Relaxed structures from a DFT study of CH3F adsorbed on hydroxylated monoclinic HfO2(-111), with 2.3 terminal OH and 2.3 bridging OH per nm²

They can include metastable forms and reference structures, such as a clean host or a free molecule. Learned potentials proposed many of the starting structures, and made any amorphous part.

A slab (CFH15Hf36O78), relaxed in r2SCAN+rVV10 with the first 45 atoms held:
131
Lattice="11.8704 0 0 -4.9449 11.0328 0 0 0 28" pbc="T T F"
H 5.751 0.775 5.004
H 0.148 4.439 5
H 6.411 8.122 5.001
O 6.536 0.742 5.556
O 0.933 4.409 5.553
O 7.196 8.091 5.554
H 7.313 2.317 5.789
H 1.708 5.995 5.787
H -3.897 9.674 5.787
O 7.827 3.063 6.194
O 2.221 6.74 6.193
O -3.384 10.418 6.194
O 10.59 0.437 6.717
O 4.985 4.115 6.717
O -0.62 7.793 6.717
O 4.18 0.523 6.891
O -1.425 4.201 6.891
O 4.84 7.878 6.891
O 1.743 1.992 7.309
Hf 9.5 2.307 7.263
O 8.008 5.67 7.308
Hf 3.895 5.984 7.263
O 2.403 9.348 7.307
Hf -1.71 9.662 7.263
Hf 6.26 0.164 7.485
O 8.253 0.694 7.528
Hf 3.756 2.563 7.468
Hf 0.655 3.841 7.484
O 2.648 4.372 7.528
Hf -1.849 6.241 7.467
Hf 6.92 7.519 7.484
O -2.957 8.05 7.527
Hf 4.416 9.918 7.467
Hf 0.508 0.409 7.787
Hf 6.774 4.087 7.787
Hf 1.168 7.764 7.787
O 5.817 2.115 8.188
O 0.213 5.793 8.187
O 6.478 9.47 8.187
O -0.555 2.245 8.378
O 5.71 5.923 8.378
O 0.104 9.6 8.378
O 8.502 3.201 8.729
O 2.897 6.879 8.728
O -2.708 10.556 8.728
O 3.701 2.765 9.435
O -1.908 6.444 9.433
O 4.359 10.127 9.44
O 6.62 0.148 9.794
O 1.008 3.823 9.783
O 7.27 7.507 9.79
O 0.205 0.299 9.94
O 6.471 3.975 9.94
O 0.866 7.655 9.938
Hf 5.496 1.974 10.298
Hf -0.116 5.653 10.294
Hf 6.141 9.34 10.311
Hf -0.268 2.276 10.544
Hf 5.998 5.956 10.545
Hf 0.395 9.634 10.544
O 4.225 0.414 10.613
O -1.382 4.091 10.617
O 4.882 7.767 10.618
O 9.627 1.682 10.684
O 4.02 5.356 10.674
O -1.585 9.037 10.675
Hf -2.697 10.849 10.749
Hf 8.51 3.495 10.752
Hf 2.905 7.17 10.752
Hf 8.375 0.112 11.009
Hf 2.757 3.794 10.982
Hf -2.852 7.475 10.982
O 1.773 1.794 11.353
O 8.034 5.474 11.352
O 2.429 9.147 11.361
O 7.239 1.947 11.515
O 1.627 5.622 11.499
O -3.974 9.308 11.509
O 4.552 3.004 11.85
O -1.057 6.685 11.844
O 5.21 10.351 11.877
O -0.27 2.545 12.573
O 5.986 6.215 12.577
O 0.377 9.897 12.573
O 8.796 3.539 12.918
O 3.19 7.18 12.909
O -2.404 10.883 12.919
O 2.427 3.659 13.082
O -3.184 7.338 13.082
O 3.088 11.011 13.112
Hf 1.472 1.682 13.502
Hf 7.732 5.364 13.51
Hf 2.123 9.026 13.507
O -0.01 5.074 13.736
O 5.594 1.396 13.755
Hf 7.59 1.933 13.807
Hf 4.493 3.212 13.812
Hf 1.983 5.601 13.798
Hf -1.113 6.891 13.805
O 6.256 8.748 13.774
Hf -3.625 9.287 13.794
Hf 5.14 10.56 13.886
O 0.249 0.103 14.005
Hf -1.266 3.477 14.02
O 6.506 3.776 14.011
Hf 4.998 7.142 14.037
O 0.898 7.447 14.005
Hf -0.598 10.823 14.036
O 9.665 1.603 14.399
O 4.056 5.243 14.414
O -1.547 8.923 14.401
O 3.258 1.665 14.578
O -2.344 5.349 14.573
O 3.896 8.97 14.551
O 0.414 2.723 15.103
O 6.681 6.391 15.104
O 1.073 10.063 15.099
H 0.932 3.482 15.488
H 7.196 7.138 15.502
H 1.594 10.812 15.494
O 7.322 1.318 15.733
O 1.695 5.005 15.728
O -3.862 8.709 15.745
H -3.022 8.606 16.201
F 5.385 10.489 16.198
H 8.126 1.243 16.252
H 2.491 4.962 16.264
H -0.373 1.103 16.504
C 11.294 0.157 16.997
H -4.647 10.546 17.03
H 10.831 0.28 17.972

A slab (CFH15Hf36O78), relaxed in r2SCAN+rVV10 with the first 45 atoms held:
131
Lattice="11.8704 0 0 -4.9449 11.0328 0 0 0 28" pbc="T T F"
H 5.751 0.775 5.004
H 0.148 4.439 5
H 6.411 8.122 5.001
O 6.536 0.742 5.556
O 0.933 4.409 5.553
O 7.196 8.091 5.554
H 7.313 2.317 5.789
H 1.708 5.995 5.787
H -3.897 9.674 5.787
O 7.827 3.063 6.194
O 2.221 6.74 6.193
O -3.384 10.418 6.194
O 10.59 0.437 6.717
O 4.985 4.115 6.717
O -0.62 7.793 6.717
O 4.18 0.523 6.891
O -1.425 4.201 6.891
O 4.84 7.878 6.891
O 1.743 1.992 7.309
Hf 9.5 2.307 7.263
O 8.008 5.67 7.308
Hf 3.895 5.984 7.263
O 2.403 9.348 7.307
Hf -1.71 9.662 7.263
Hf 6.26 0.164 7.485
O 8.253 0.694 7.528
Hf 3.756 2.563 7.468
Hf 0.655 3.841 7.484
O 2.648 4.372 7.528
Hf -1.849 6.241 7.467
Hf 6.92 7.519 7.484
O -2.957 8.05 7.527
Hf 4.416 9.918 7.467
Hf 0.508 0.409 7.787
Hf 6.774 4.087 7.787
Hf 1.168 7.764 7.787
O 5.817 2.115 8.188
O 0.213 5.793 8.187
O 6.478 9.47 8.187
O -0.555 2.245 8.378
O 5.71 5.923 8.378
O 0.104 9.6 8.378
O 8.502 3.201 8.729
O 2.897 6.879 8.728
O -2.708 10.556 8.728
O 3.697 2.767 9.434
O -1.906 6.45 9.439
O 4.362 10.12 9.434
O 6.613 0.146 9.783
O 1.005 3.83 9.79
O 7.28 7.504 9.794
O 0.206 0.297 9.94
O 6.471 3.978 9.939
O 0.866 7.655 9.94
Hf 5.489 1.976 10.294
Hf -0.124 5.663 10.312
Hf 6.156 9.329 10.297
Hf -0.268 2.279 10.545
Hf 6 5.957 10.544
Hf 0.393 9.631 10.544
O 4.223 0.414 10.617
O -1.383 4.09 10.618
O 4.886 7.769 10.613
O 9.626 1.679 10.674
O 4.02 5.36 10.675
Hf 2.908 7.172 10.749
O -1.583 9.037 10.684
Hf 8.51 3.492 10.752
Hf -2.7 10.85 10.751
Hf 8.362 0.117 10.982
Hf 2.753 3.798 10.983
Hf -2.835 7.467 11.009
O 1.768 1.797 11.352
O 8.035 5.47 11.361
O 2.433 9.149 11.353
O 7.232 1.945 11.499
O 1.632 5.631 11.509
O -3.971 9.303 11.515
O 4.548 3.008 11.844
O 5.212 10.359 11.849
O -1.056 6.673 11.877
O -0.279 2.538 12.576
O 5.982 6.22 12.573
O 0.39 9.9 12.573
O 8.795 3.502 12.909
O 3.201 7.206 12.919
O -2.414 10.895 12.917
O 2.421 3.661 13.082
O -3.177 7.334 13.112
O 3.087 11.014 13.082
Hf 1.467 1.687 13.509
Hf 7.728 5.349 13.507
Hf 2.133 9.038 13.502
O 5.595 1.397 13.736
Hf 7.588 1.924 13.798
Hf 4.492 3.214 13.806
O -0.009 5.071 13.774
Hf 1.98 5.61 13.795
O 6.255 8.752 13.755
Hf -3.62 9.289 13.807
Hf 5.153 10.568 13.812
Hf -1.125 6.883 13.886
O 0.241 0.099 14.01
Hf -1.268 3.465 14.037
O 6.503 3.769 14.006
Hf 5.007 7.146 14.036
O 0.91 7.459 14.005
Hf -0.606 10.833 14.02
O 9.661 1.566 14.414
O 4.058 5.246 14.401
O -1.546 8.958 14.399
O 3.261 1.672 14.573
O -2.369 5.293 14.552
O 3.918 9.021 14.578
O 0.416 2.715 15.104
O 6.678 6.387 15.099
O 1.074 10.078 15.103
H 0.931 3.461 15.502
H 7.199 7.136 15.494
H 1.592 10.838 15.488
O 7.3 1.327 15.729
O 1.743 5.033 15.746
O -3.89 8.677 15.733
H 2.584 4.93 16.202
F -0.88 6.813 16.197
H 8.096 1.284 16.265
H -3.085 8.604 16.254
H 0.292 8.459 16.501
H 0.956 6.868 17.033
C 0.084 7.514 16.997
H -0.382 7.64 17.971

A slab (CFH15Hf36O78), relaxed in r2SCAN+rVV10 with the first 45 atoms held:
131
Lattice="11.8704 0 0 -4.9449 11.0328 0 0 0 28" pbc="T T F"
H 5.751 0.775 5.004
H 0.148 4.439 5
H 6.411 8.122 5.001
O 6.536 0.742 5.556
O 0.933 4.409 5.553
O 7.196 8.091 5.554
H 7.313 2.317 5.789
H 1.708 5.995 5.787
H -3.897 9.674 5.787
O 7.827 3.063 6.194
O 2.221 6.74 6.193
O -3.384 10.418 6.194
O 10.59 0.437 6.717
O 4.985 4.115 6.717
O -0.62 7.793 6.717
O 4.18 0.523 6.891
O -1.425 4.201 6.891
O 4.84 7.878 6.891
O 1.743 1.992 7.309
Hf 9.5 2.307 7.263
O 8.008 5.67 7.308
Hf 3.895 5.984 7.263
O 2.403 9.348 7.307
Hf -1.71 9.662 7.263
Hf 6.26 0.164 7.485
O 8.253 0.694 7.528
Hf 3.756 2.563 7.468
Hf 0.655 3.841 7.484
O 2.648 4.372 7.528
Hf -1.849 6.241 7.467
Hf 6.92 7.519 7.484
O -2.957 8.05 7.527
Hf 4.416 9.918 7.467
Hf 0.508 0.409 7.787
Hf 6.774 4.087 7.787
Hf 1.168 7.764 7.787
O 5.817 2.115 8.188
O 0.213 5.793 8.187
O 6.478 9.47 8.187
O -0.555 2.245 8.378
O 5.71 5.923 8.378
O 0.104 9.6 8.378
O 8.502 3.201 8.729
O 2.897 6.879 8.728
O -2.708 10.556 8.728
O 3.698 2.767 9.436
O -1.907 6.444 9.434
O 4.36 10.122 9.435
O 6.613 0.148 9.786
O 1.008 3.825 9.788
O 7.274 7.502 9.787
O 0.206 0.3 9.939
O 6.47 3.977 9.939
O 0.866 7.654 9.939
Hf 5.49 1.977 10.297
Hf -0.115 5.655 10.297
Hf 6.152 9.332 10.297
Hf -0.267 2.276 10.547
Hf 5.998 5.953 10.547
Hf 0.393 9.632 10.546
O 4.224 0.413 10.617
O -1.38 4.09 10.621
O 4.886 7.768 10.619
O 9.626 1.682 10.677
O 4.02 5.358 10.677
O -1.583 9.036 10.681
Hf 8.51 3.495 10.753
Hf 2.907 7.171 10.751
Hf -2.699 10.849 10.753
Hf 8.362 0.12 10.985
Hf 2.755 3.795 10.988
Hf -2.85 7.474 10.989
O 1.77 1.794 11.359
O 8.034 5.47 11.358
O 2.434 9.149 11.354
O 7.236 1.95 11.504
O 1.631 5.628 11.505
O -3.972 9.305 11.502
O 4.549 3.006 11.85
O -1.057 6.679 11.848
O 5.213 10.365 11.847
O -0.277 2.533 12.579
O 5.982 6.207 12.579
O 0.391 9.904 12.574
O 8.8 3.521 12.922
O 3.202 7.202 12.922
O -2.409 10.883 12.926
O 2.422 3.66 13.089
O -3.183 7.332 13.085
O 3.088 11.014 13.084
Hf 1.472 1.679 13.515
Hf 7.732 5.357 13.515
Hf 2.136 9.038 13.505
O 5.596 1.39 13.745
O 6.254 8.746 13.735
Hf 7.59 1.924 13.809
Hf 4.494 3.211 13.814
O -0.01 5.071 13.754
Hf 1.986 5.608 13.803
Hf -1.115 6.888 13.813
Hf -3.618 9.277 13.819
Hf 5.157 10.565 13.811
O 0.243 0.093 14.013
Hf -1.262 3.465 14.035
O 6.507 3.769 14.011
Hf 5.01 7.145 14.04
O 0.904 7.455 13.981
Hf -0.6 10.822 14.035
O 9.665 1.568 14.408
O 4.053 5.243 14.41
O -1.536 8.921 14.38
O 3.264 1.665 14.575
O -2.347 5.333 14.574
O 3.924 9.019 14.575
O 0.419 2.717 15.105
O 6.684 6.393 15.099
O 1.075 10.054 15.104
H 0.928 3.463 15.509
H 7.203 7.146 15.497
H 1.59 10.804 15.507
O 7.306 1.321 15.731
O 7.981 8.665 15.723
O 1.691 5.08 15.751
H 8.09 1.284 16.285
H 2.491 5.024 16.28
H -3.125 8.582 16.305
H 0.113 7.896 16.372
H -0.874 6.374 16.504
C -0.496 7.265 17.02
F -1.592 8.009 17.468
H 0.079 6.937 17.885
